Relaxed structures from a DFT study of a regular O atom near the interface of amorphous HfO2 on amorphous InGaZn4O7

They can include metastable forms and reference structures, such as a clean host or a free molecule. Learned potentials proposed many of the starting structures, and made any amorphous part.

A reaction's end (Ga11HHf40In11O157Zn44, charge +1), relaxed in r2SCAN:
264
Lattice="11 0 0 0 11 0 0 0 26.5684" pbc="T T T"
O 4.385 8.626 0.168
O 10.93 7.083 0.557
O 2.952 6.495 0.69
O 9.728 9.479 0.844
In 1.448 2.52 0.866
O 6.792 8.957 0.892
Zn 7.366 7.101 1.112
Zn 0.162 10.774 1.062
O 6.186 5.563 1.328
Zn 5.929 1.788 1.409
O 1.353 4.487 1.529
Zn 2.88 8.381 1.516
O 1.871 9.968 1.491
O 5.17 10.98 1.515
In 8.01 10.5 1.576
O 10.852 1.566 2.028
Zn 4.442 6.015 1.997
Zn 3.331 0.066 2.172
Zn 10.181 7.933 2.183
O 7.808 1.436 2.298
O 2.623 1.858 2.483
O 5.374 3.252 2.513
Zn 5.562 9.128 2.503
O 8.903 4.122 2.627
Zn 6.915 4.352 2.702
Ga 9.299 2.355 2.793
O 8.44 7.255 2.772
O 4.26 7.8 2.897
Zn 1.494 5.184 3.278
O 3.48 5.417 3.634
O 0.125 6.517 3.648
O 7.065 9.953 3.561
Zn 0.994 1.846 3.726
In 3.75 3.209 3.734
O 10.272 9.183 3.899
O 4.004 10.586 4.011
In 9.057 5.708 4.108
Zn 5.809 0.234 4.371
O 9.967 1.887 4.521
O 1.741 3.52 4.466
Zn 8.228 8.706 4.47
O 7.111 4.87 4.612
Ga 3.63 7.041 4.635
O 2.204 8.358 4.564
Zn 10.163 10.944 4.731
Ga 0.415 7.965 4.765
O 5.061 2.066 5.01
O 1.279 0.301 5.092
Ga 2.751 10.035 5.169
Zn 6.393 3.361 5.49
O 8.29 7.195 5.659
O 5.072 7.384 5.724
Zn 1.065 4.694 5.937
O 10.065 4.967 5.852
Zn 9.578 3.078 6.12
Zn 6.547 6.142 6.094
O 8.903 10.384 6.096
O 2.402 6.107 6.258
O 6.027 10.852 6.37
Ga 1.196 1.364 6.64
O 0.104 7.944 6.57
O 7.788 2.424 6.733
Zn 5.384 8.994 6.743
Zn 4.692 1.313 6.752
Ga 7.707 0.505 6.933
O 0.472 3.007 6.934
O 5.365 4.506 6.869
O 3.312 9.496 6.88
In 9.479 6.583 7.322
O 2.87 1.139 7.386
Zn 10.22 9.574 7.373
Zn 3.731 5.31 7.478
Zn 2.004 7.676 7.549
O 0.099 0.321 7.697
O 7.639 5.537 7.963
O 6.366 8.356 8.347
In 6.594 3.663 8.419
O 5.246 2.025 8.49
Ga 2.68 10.472 8.458
O 7.717 0.281 8.745
Zn 0.656 3.897 8.728
O 10.697 5.58 8.73
O 9.418 8.397 8.748
O 3.503 6.912 8.838
O 1.465 9.108 8.824
O 2.62 4.16 8.873
Zn 3.332 2.37 9.197
Ga 0.245 0.939 9.438
Zn 4.647 8.371 9.442
Zn 5.76 0.554 9.615
In 6.748 6.472 9.6
O 4.209 10.264 9.586
O 2.051 0.79 9.819
O 10.682 2.611 9.814
In 7.726 9.356 9.795
O 5.354 4.906 10.017
In 10.964 8.953 10.312
Zn 8.279 1.368 10.423
O 7.379 3.134 10.405
In 3.296 5.522 10.439
O 10.115 10.888 10.383
Ga 10.29 5.929 10.465
O 8.437 6.134 10.877
O 6.056 8.004 10.853
O 4.082 2.109 11.031
O 0.554 7.118 11.071
O 6.914 10.995 11.09
Zn 5.581 3.367 11.353
O 8.947 8.874 11.499
In 3.332 10.996 11.516
Zn 8.419 4.284 11.64
O 10.419 4.567 11.727
Zn 10.773 2.643 11.771
O 1.59 9.804 11.92
O 2.287 4.6 12.064
O 3.713 6.892 12.098
Zn 2.071 7.964 12.178
Zn 9.418 10.638 12.239
O 9.088 1.612 12.29
Zn 2.749 2.679 12.39
Zn 8.299 7.396 12.547
Ga 5.17 7.955 12.56
O 4.707 9.745 12.582
Zn 6.379 10.784 12.933
O 1.022 1.835 12.968
Zn 0.568 5.459 13.069
O 5.144 4.017 13.156
O 3.708 0.952 13.448
O 6.541 7.034 13.418
O 8.18 4.118 13.567
Zn 3.493 5.144 13.582
Zn 1.048 10.874 13.682
O 6.543 1.618 13.776
O 1.383 7.131 13.781
Ga 8.271 2.285 13.856
O 9.54 6.679 13.89
O 10.206 9.988 13.876
Zn 6.478 5.092 13.978
Zn 10.742 8.138 14.322
O 7.154 9.596 14.282
O 2.952 3.223 14.404
O 10.932 4.285 14.641
Zn 4.073 10.268 14.59
Hf 4.806 2.239 14.66
O 4.508 8.221 14.732
O 2.178 9.733 14.884
Hf 1.132 2.7 14.976
O 9.308 1.541 15.183
Hf 9.279 5.271 15.347
O 3.119 5.771 15.406
Hf 2.57 7.726 15.425
Hf 8.732 10.346 15.359
Hf 6.492 7.852 15.523
O 0.977 0.865 15.6
O 7.259 5.905 15.613
O 4.755 0.695 16.012
O 5.117 3.773 16.02
O 8.453 8.366 16.116
O 8.196 3.774 16.243
O 0.63 7.963 16.163
O 7.521 0.476 16.541
O 10.231 10.024 16.621
O 1.821 3.314 16.813
Hf 1.295 10.282 16.86
O 5.375 6.571 17.023
O 5.859 9.105 17.011
Hf 3.39 4.618 17.057
O 9.805 6.041 17.142
Hf 8.722 2.073 17.22
O 2.885 8.773 17.203
Hf 6.592 4.727 17.373
Hf 10.06 8.057 17.448
Hf 5.832 0.067 17.65
O 1.925 0.695 18.092
O 10.238 3.521 18.084
Hf 4.455 7.923 18.197
O 10.136 1.04 18.312
O 7.242 2.871 18.342
O 2.955 6.198 18.273
Hf 0.891 2.302 18.524
O 4.864 4.256 18.478
O 0.291 9.399 18.656
O 7.673 5.808 18.765
O 8.729 8.669 18.931
O 7.489 0.294 19.009
O 4.726 9.874 18.972
O 5.065 1.487 19.198
O 2.295 3.775 19.234
Hf 9.547 5.104 19.197
O 0.302 6.845 19.366
Hf 9.351 10.608 19.575
O 5.629 7.411 19.838
Hf 1.881 5.678 20.032
Hf 4.15 3.213 20.053
Hf 7.202 1.98 20.298
Hf 7.653 7.672 20.303
O 8.632 3.636 20.425
Hf 1.05 8.747 20.361
O 0.609 1.99 20.54
O 2.787 7.58 20.538
O 2.375 10.294 20.549
Hf 4.33 10.968 20.545
O 10.952 4.646 20.758
O 8.965 1.123 20.878
O 9.011 6.411 20.931
O 5.878 3.427 21.072
O 10.867 10.332 21.071
O 3.306 1.66 21.193
O 3.572 5.001 21.172
O 8.325 9.516 21.302
O 6.142 0.519 21.418
Hf 10.005 2.738 21.608
Hf 4.656 7.4 21.658
Hf 1.565 0.682 21.833
O 4.686 9.451 21.899
O 10.937 8.003 22.086
O 6.683 7.975 22.169
O 1.426 5.99 22.292
Hf 10.316 5.852 22.407
O 7.768 2.522 22.73
O 5.668 5.883 22.669
Hf 6.565 10.054 22.707
Hf 9.839 9.853 22.845
Hf 6.444 4.046 22.899
O 10.831 1.161 22.961
O 1.73 3.349 23.022
O 1.701 9.733 23.021
Hf 2.984 4.755 23.144
O 10.235 3.951 23.276
O 8.194 5.521 23.251
O 3.525 7.273 23.363
Hf 1.498 7.744 23.498
O 4.622 3.47 23.628
O 8.26 10.897 23.571
O 2.312 1.036 23.795
O 8.761 8.293 23.822
H 8.481 4.933 23.965
Hf 7.013 7.132 24.131
O 5.727 0.564 24.217
Hf 0.577 2.445 24.477
O 10.934 6.686 24.473
O 5.984 8.869 24.51
Hf 7.723 1.502 24.65
O 10.802 9.6 24.695
Hf 4.055 1.882 24.861
O 2.452 5.67 24.897
O 7.372 3.732 25.048
Hf 1.843 10.433 25.019
O 9.555 1.967 25.171
O 5.558 6.118 25.272
O 2.134 8.412 25.318
Hf 3.882 7.186 25.497
O 2.444 2.886 25.637
Zn 9.211 3.84 25.589
Hf 9.83 8.058 25.631
O 3.665 0.03 25.754
O 0.055 3.999 25.898
O 8.172 6.914 25.876
O 0.826 0.865 26.057
Hf 5.552 10.187 26.088
O 7.275 0.379 26.319
O 5.257 2.586 26.283
Zn 5.952 4.429 26.287
Hf 1.137 5.65 26.478

A reaction's end (Ga11HHf40In11O157Zn44, charge +1), relaxed in r2SCAN:
264
Lattice="11 0 0 0 11 0 0 0 26.5684" pbc="T T T"
O 4.399 8.648 0.138
O 2.965 6.485 0.649
O 10.975 7.293 0.652
In 1.466 2.625 0.837
O 6.782 9.02 0.944
O 9.678 9.659 0.995
Zn 0.146 10.919 1.093
Zn 7.345 7.153 1.183
O 1.892 10.043 1.248
O 6.184 5.596 1.321
Zn 5.86 1.885 1.441
Zn 2.868 8.412 1.441
O 5.209 0.043 1.534
O 1.205 4.562 1.488
In 7.908 10.618 1.665
O 10.838 1.675 2.032
Zn 4.424 6.02 1.983
Zn 3.327 0.119 2.081
O 7.746 1.558 2.346
Zn 10.164 7.982 2.288
O 2.609 1.908 2.449
O 5.318 3.349 2.541
Zn 5.522 9.167 2.534
O 8.879 4.197 2.697
Zn 6.9 4.402 2.714
Ga 9.277 2.436 2.805
O 8.406 7.33 2.845
O 4.212 7.83 2.859
Zn 1.439 5.217 3.25
O 3.419 5.459 3.614
O 7.019 10.001 3.613
Zn 0.968 1.885 3.712
O 0.088 6.534 3.705
In 3.703 3.255 3.758
O 3.953 10.61 3.948
O 10.278 9.212 3.953
In 9.009 5.759 4.162
Zn 5.741 0.282 4.374
O 1.693 3.56 4.448
O 9.936 1.911 4.527
Zn 8.194 8.762 4.536
O 7.055 4.917 4.634
Ga 3.601 7.079 4.605
O 2.178 8.388 4.557
Zn 10.143 10.982 4.747
Ga 0.404 7.976 4.815
O 5.008 2.095 5.018
O 1.267 0.344 5.074
Ga 2.73 10.069 5.148
Zn 6.354 3.389 5.487
O 8.249 7.233 5.71
O 5.037 7.417 5.698
Zn 1.015 4.721 5.935
O 10.019 4.985 5.887
Zn 9.541 3.093 6.126
Zn 6.5 6.173 6.12
O 8.867 10.393 6.093
O 2.358 6.119 6.267
O 5.983 10.873 6.369
Ga 1.172 1.382 6.637
O 0.079 7.951 6.608
O 7.747 2.436 6.727
Zn 5.348 9.011 6.748
Zn 4.658 1.333 6.762
Ga 7.665 0.519 6.926
O 0.443 3.021 6.928
O 5.328 4.521 6.878
O 3.294 9.54 6.858
O 2.838 1.165 7.396
In 9.445 6.591 7.354
Zn 10.177 9.583 7.38
Zn 3.685 5.308 7.477
Zn 1.964 7.658 7.576
O 0.084 0.317 7.684
O 7.609 5.535 7.978
O 6.337 8.354 8.34
In 6.564 3.666 8.418
Ga 2.659 10.477 8.45
O 5.221 2.029 8.497
O 7.698 0.276 8.735
Zn 0.632 3.894 8.728
O 10.688 5.586 8.738
O 3.48 6.907 8.842
O 9.394 8.398 8.756
O 1.459 9.106 8.831
O 2.595 4.155 8.878
Zn 3.304 2.366 9.205
Ga 0.227 0.929 9.429
Zn 4.627 8.364 9.442
Zn 5.738 0.549 9.608
In 6.727 6.464 9.618
O 4.19 10.258 9.576
O 2.03 0.78 9.821
O 10.658 2.599 9.802
In 7.703 9.348 9.796
O 5.336 4.894 10.026
In 10.957 8.942 10.316
Zn 8.26 1.352 10.409
O 7.359 3.118 10.394
In 3.282 5.512 10.441
O 10.102 10.871 10.369
Ga 10.282 5.922 10.475
O 8.429 6.125 10.879
O 6.037 8 10.852
O 4.063 2.087 11.032
O 0.544 7.11 11.08
O 6.89 10.98 11.075
Zn 5.565 3.342 11.348
O 8.933 8.866 11.498
In 3.323 10.969 11.51
Zn 8.413 4.264 11.612
O 10.414 4.547 11.718
Zn 10.752 2.621 11.761
O 1.584 9.778 11.918
O 2.273 4.583 12.058
O 3.708 6.87 12.096
Zn 2.067 7.941 12.187
Zn 9.43 10.623 12.236
O 9.07 1.583 12.267
Zn 2.712 2.655 12.367
Zn 8.304 7.388 12.553
Ga 5.162 7.93 12.571
O 4.701 9.721 12.584
Zn 6.383 10.742 12.921
O 0.995 1.8 12.954
Zn 0.574 5.425 13.064
O 5.132 3.983 13.15
O 3.663 0.904 13.445
O 6.545 6.999 13.401
O 8.181 4.083 13.533
Zn 3.48 5.098 13.592
Zn 1.061 10.836 13.682
O 6.524 1.582 13.755
Ga 8.25 2.253 13.832
O 1.396 7.092 13.789
Zn 6.484 5.062 13.926
O 9.546 6.646 13.887
O 10.223 9.937 13.859
Zn 10.765 8.095 14.321
O 7.158 9.542 14.258
O 2.926 3.183 14.362
Hf 4.777 2.184 14.634
O 10.925 4.245 14.623
Zn 4.082 10.228 14.589
O 4.518 8.169 14.71
O 2.192 9.689 14.889
Hf 1.119 2.656 14.961
O 9.3 1.467 15.128
Hf 9.28 5.232 15.331
Hf 8.736 10.282 15.328
O 3.098 5.72 15.418
Hf 2.593 7.681 15.438
Hf 6.485 7.789 15.523
O 0.976 0.82 15.595
O 7.256 5.845 15.582
O 4.772 0.641 15.992
O 5.052 3.708 15.992
O 8.46 8.312 16.105
O 8.194 3.699 16.171
O 0.655 7.94 16.178
O 7.543 0.39 16.529
O 10.24 9.988 16.608
O 1.839 3.252 16.79
Hf 1.311 10.237 16.855
O 5.369 6.532 16.995
O 5.87 9.055 17.007
Hf 3.382 4.562 17.068
O 9.853 6.02 17.123
Hf 8.746 2.002 17.154
O 2.92 8.728 17.209
Hf 6.57 4.609 17.299
Hf 10.059 8.048 17.428
Hf 5.853 0.02 17.65
O 10.261 3.446 17.918
O 1.945 0.655 18.081
O 7.21 2.726 18.237
Hf 4.492 7.881 18.211
O 10.139 1.003 18.312
O 2.993 6.175 18.289
Hf 0.905 2.255 18.499
O 4.867 4.191 18.459
O 7.66 5.62 18.615
O 0.307 9.382 18.668
O 8.751 8.633 18.925
O 7.492 0.18 19.017
O 4.751 9.826 18.982
Hf 9.503 4.977 19.056
O 5.077 1.42 19.196
O 2.323 3.747 19.197
O 0.414 6.894 19.493
Hf 9.398 10.559 19.582
O 5.713 7.401 19.864
Hf 4.16 3.148 20.042
Hf 1.958 5.662 20.021
Hf 7.205 1.9 20.247
O 8.666 3.508 20.259
Hf 7.691 7.75 20.369
Hf 1.084 8.723 20.386
O 0.636 1.919 20.511
O 10.967 4.579 20.58
O 2.867 7.55 20.598
O 2.419 10.266 20.609
Hf 4.372 10.913 20.57
O 8.954 6.317 20.768
O 8.963 1.043 20.871
O 5.896 3.353 21.008
O 10.904 10.291 21.092
O 3.347 1.617 21.205
O 3.597 4.928 21.232
O 8.405 9.495 21.338
O 6.169 0.494 21.443
Hf 10.001 2.662 21.53
Hf 4.764 7.372 21.707
Hf 1.603 0.679 21.866
O 4.753 9.408 21.925
Hf 10.33 5.83 22.135
O 10.923 7.945 22.159
O 6.764 8.007 22.238
O 1.42 5.939 22.29
O 7.856 2.58 22.639
O 5.982 5.856 22.662
Hf 6.635 10.065 22.779
O 1.698 3.207 22.92
Hf 6.381 3.949 22.88
Hf 9.921 9.957 22.938
O 10.836 1.116 22.968
O 10.293 3.935 23.079
O 1.621 9.702 23.075
Hf 2.876 4.651 23.16
O 3.605 7.252 23.359
O 8.302 0.036 23.528
Hf 1.57 7.713 23.49
O 4.554 3.444 23.576
O 8.794 5.895 23.575
O 2.357 0.974 23.838
O 8.776 8.556 24.02
O 5.743 0.615 24.234
Hf 7.213 7.112 24.17
H 10.063 6.481 24.363
Hf 0.535 2.483 24.491
O 6.07 8.906 24.543
Hf 7.748 1.589 24.672
O 10.931 6.883 24.699
O 7.216 3.746 24.848
Zn 9.184 4.222 24.779
O 2.38 5.758 24.836
Hf 4.062 1.882 24.882
O 10.808 9.813 24.866
O 9.541 2.187 25.105
Hf 1.854 10.448 25.124
O 5.635 6.179 25.265
O 2.157 8.41 25.302
Hf 3.933 7.18 25.486
O 2.44 2.98 25.565
O 0.037 4.213 25.654
O 3.704 0.079 25.825
Hf 9.77 8.379 25.872
O 8.239 7.063 26.011
O 0.827 0.995 26.082
Hf 5.599 10.205 26.083
Zn 5.986 4.475 26.249
O 7.335 0.41 26.307
O 5.231 2.652 26.307
Hf 1.064 5.769 26.454

A reaction's end (Ga11HHf40In11O157Zn44, charge +1), relaxed in HSE06:
264
Lattice="11 0 0 0 11 0 0 0 26.5684" pbc="T T T"
O 4.463 8.653 0.032
O 3.05 6.459 0.535
O 0.049 7.105 0.574
In 1.49 2.588 0.946
O 6.848 8.989 0.866
O 9.783 9.495 0.931
Zn 7.424 7.132 1.141
Zn 0.18 10.82 1.165
O 6.228 5.595 1.315
Zn 2.898 8.391 1.271
O 1.945 10.03 1.324
Zn 5.966 1.831 1.448
O 1.312 4.566 1.43
O 5.216 0.01 1.503
In 8.041 10.528 1.57
Zn 4.436 6.013 1.904
O 10.889 1.616 2.078
Zn 3.366 0.089 2.165
Zn 10.231 7.885 2.221
O 7.843 1.44 2.316
O 2.655 1.88 2.515
Zn 5.596 9.179 2.454
O 5.386 3.287 2.562
O 8.903 4.128 2.716
Zn 6.922 4.396 2.726
O 4.261 7.856 2.741
Ga 9.312 2.373 2.829
O 8.473 7.25 2.807
Zn 1.493 5.216 3.203
O 3.48 5.488 3.592
O 7.085 9.952 3.555
O 0.125 6.512 3.686
Zn 1.01 1.868 3.785
In 3.76 3.254 3.762
O 10.319 9.174 3.945
O 4.007 10.557 3.995
In 9.044 5.705 4.162
Zn 5.803 0.212 4.396
O 1.744 3.578 4.42
Ga 3.733 7.167 4.447
O 9.974 1.869 4.544
Zn 8.249 8.685 4.458
O 7.083 4.877 4.64
O 2.233 8.346 4.602
Ga 0.443 7.939 4.814
Zn 10.166 10.932 4.766
O 5.022 2.079 5.036
O 1.308 0.311 5.116
Ga 2.769 10.039 5.189
Zn 6.373 3.363 5.528
O 5.085 7.43 5.636
O 8.276 7.187 5.688
Zn 1.01 4.652 5.942
O 10.017 4.938 5.886
Zn 9.556 3.043 6.144
Zn 6.514 6.147 6.099
O 8.902 10.399 6.128
O 2.268 6.01 6.431
O 6.03 10.854 6.372
O 0.06 7.913 6.594
Ga 1.196 1.322 6.693
Zn 4.671 1.291 6.771
O 7.766 2.408 6.76
Zn 5.37 8.988 6.768
O 0.45 2.956 6.937
O 5.361 4.518 6.907
O 3.362 9.565 6.886
Ga 7.692 0.498 6.965
In 9.453 6.546 7.35
O 2.86 1.138 7.446
Zn 10.175 9.536 7.391
Zn 3.681 5.241 7.501
O 0.141 0.239 7.736
Zn 1.891 7.512 7.666
O 7.634 5.503 8.01
In 6.574 3.643 8.448
O 6.345 8.319 8.364
O 5.257 1.996 8.505
Ga 2.669 10.412 8.48
Zn 0.645 3.865 8.738
O 7.71 0.232 8.768
O 10.686 5.56 8.762
O 9.4 8.355 8.774
O 2.609 4.088 8.928
O 3.5 6.848 8.895
O 1.479 9.024 8.856
Zn 3.325 2.302 9.225
Ga 0.251 0.874 9.471
Zn 4.631 8.317 9.46
Zn 5.733 0.506 9.626
In 6.743 6.421 9.633
O 4.196 10.209 9.614
O 10.686 2.547 9.803
In 7.709 9.31 9.809
O 2.046 0.701 9.855
O 5.358 4.856 10.047
In 10.957 8.897 10.326
O 7.369 3.093 10.421
O 10.13 10.819 10.412
Zn 8.236 1.32 10.457
In 3.304 5.454 10.457
Ga 10.262 5.889 10.495
O 8.418 6.087 10.914
O 6.044 7.939 10.859
O 4.086 2.025 11.049
O 0.501 7.085 11.128
O 6.888 10.935 11.098
Zn 5.572 3.298 11.369
O 8.909 8.824 11.504
In 3.323 10.909 11.54
Zn 8.404 4.24 11.672
O 10.401 4.516 11.736
Zn 10.736 2.59 11.754
O 1.595 9.723 11.953
O 2.272 4.54 12.053
O 3.699 6.822 12.118
O 9.064 1.558 12.315
Zn 2.042 7.877 12.261
Zn 9.401 10.575 12.252
Zn 2.736 2.623 12.373
Ga 5.161 7.876 12.55
Zn 8.292 7.359 12.591
O 4.687 9.647 12.61
O 1.014 1.754 12.897
Zn 6.342 10.722 12.942
Zn 0.533 5.402 13.108
O 5.134 3.95 13.17
O 3.703 0.843 13.455
Zn 3.484 5.085 13.541
O 6.512 6.992 13.45
O 8.153 4.064 13.596
Zn 1.046 10.739 13.682
O 6.53 1.558 13.784
Ga 8.251 2.235 13.888
O 1.368 7.048 13.869
O 10.169 9.912 13.892
Zn 6.458 5.04 14.006
O 9.514 6.63 13.951
O 7.142 9.566 14.302
O 2.915 3.118 14.397
Zn 10.743 8.074 14.39
Hf 4.778 2.161 14.643
O 10.876 4.204 14.632
Zn 4.029 10.163 14.625
O 4.464 8.144 14.827
Hf 1.052 2.574 14.881
O 2.156 9.58 14.924
O 9.294 1.508 15.218
O 3.135 5.664 15.348
Hf 9.255 5.203 15.389
Hf 8.71 10.333 15.368
O 0.977 0.739 15.517
O 7.243 5.869 15.633
Hf 2.556 7.595 15.569
Hf 6.45 7.821 15.554
O 4.724 0.645 16.023
O 5.101 3.683 16.025
O 8.411 8.358 16.156
O 8.146 3.73 16.285
O 0.607 7.927 16.257
O 7.483 0.47 16.544
O 10.207 9.989 16.617
O 1.703 3.185 16.69
Hf 1.279 10.215 16.844
Hf 3.326 4.436 16.946
O 5.837 9.113 17.028
O 5.432 6.612 17.077
O 9.788 6.031 17.182
Hf 8.644 2.039 17.319
O 2.878 8.785 17.278
Hf 6.556 4.751 17.401
Hf 9.977 8.078 17.466
Hf 5.813 0.064 17.643
O 2.861 6.169 17.974
O 1.913 0.644 18.055
O 10.207 3.481 18.077
Hf 4.469 7.95 18.249
O 10.143 1.014 18.303
O 4.812 4.306 18.425
Hf 0.884 2.255 18.451
O 7.257 2.991 18.455
O 0.23 9.429 18.687
O 7.665 5.835 18.818
O 2.342 3.738 18.927
O 7.577 0.47 19.003
O 8.692 8.724 18.977
O 4.783 9.865 19.018
O 5.018 1.447 19.123
Hf 9.498 5.038 19.181
O 0.404 6.936 19.472
Hf 9.378 10.658 19.628
Hf 1.989 5.687 19.768
Hf 4.137 3.15 19.936
O 5.683 7.434 19.876
O 2.989 7.557 20.271
Hf 7.668 7.653 20.331
Hf 1.105 8.767 20.316
Hf 7.271 2.066 20.428
O 0.711 2.003 20.508
O 8.74 3.653 20.484
Hf 4.386 0 20.56
O 0.107 4.674 20.635
O 2.444 10.259 20.648
O 9.076 1.21 20.944
O 9.127 6.444 20.877
O 5.815 3.491 20.998
O 3.242 4.653 21.019
O 10.918 10.361 21.083
O 3.331 1.654 21.219
O 6.201 0.543 21.392
O 8.324 9.524 21.365
Hf 10.209 2.817 21.612
Hf 4.636 7.497 21.672
Hf 1.617 0.687 21.889
O 4.788 9.54 21.908
Hf 10.615 6.021 22.142
O 0.053 8.118 22.103
O 1.657 6.208 22.19
O 6.662 7.869 22.225
O 4.896 5.712 22.574
O 7.502 2.536 22.685
Hf 6.649 10.048 22.674
Hf 6.212 4.085 22.908
Hf 9.915 9.971 22.9
O 10.852 1.195 22.953
O 1.304 3.458 22.986
O 9.801 4.412 23.04
Hf 2.9 4.652 22.997
H 8.479 5.055 22.972
O 7.617 5.585 23.038
O 1.674 9.868 23.159
O 3.62 7.823 23.441
O 4.424 3.366 23.6
Hf 1.597 7.858 23.555
O 8.289 10.959 23.569
O 8.918 8.317 23.837
O 2.292 1.133 23.892
Hf 7.228 7.238 24.241
O 5.732 0.633 24.284
O 0.064 6.767 24.488
O 6.194 8.972 24.51
Hf 7.681 1.591 24.618
Hf 0.588 2.396 24.601
O 2.546 5.798 24.674
O 10.792 9.755 24.794
Hf 4.052 1.914 24.972
O 9.556 2.14 24.99
O 7.278 3.721 24.951
Zn 9.21 4.113 25.004
O 5.698 6.175 25.192
Hf 1.869 10.472 25.169
Hf 4.006 7.208 25.365
O 2.071 8.437 25.444
O 2.427 2.988 25.694
O 0.043 4.143 25.668
Hf 9.991 8.12 25.681
O 3.7 0.068 25.805
O 8.34 6.956 25.939
Hf 5.631 10.252 26.062
O 0.825 0.941 26.154
O 7.345 0.449 26.319
Zn 6.045 4.472 26.279
Hf 1.191 5.691 26.305
O 5.243 2.665 26.357
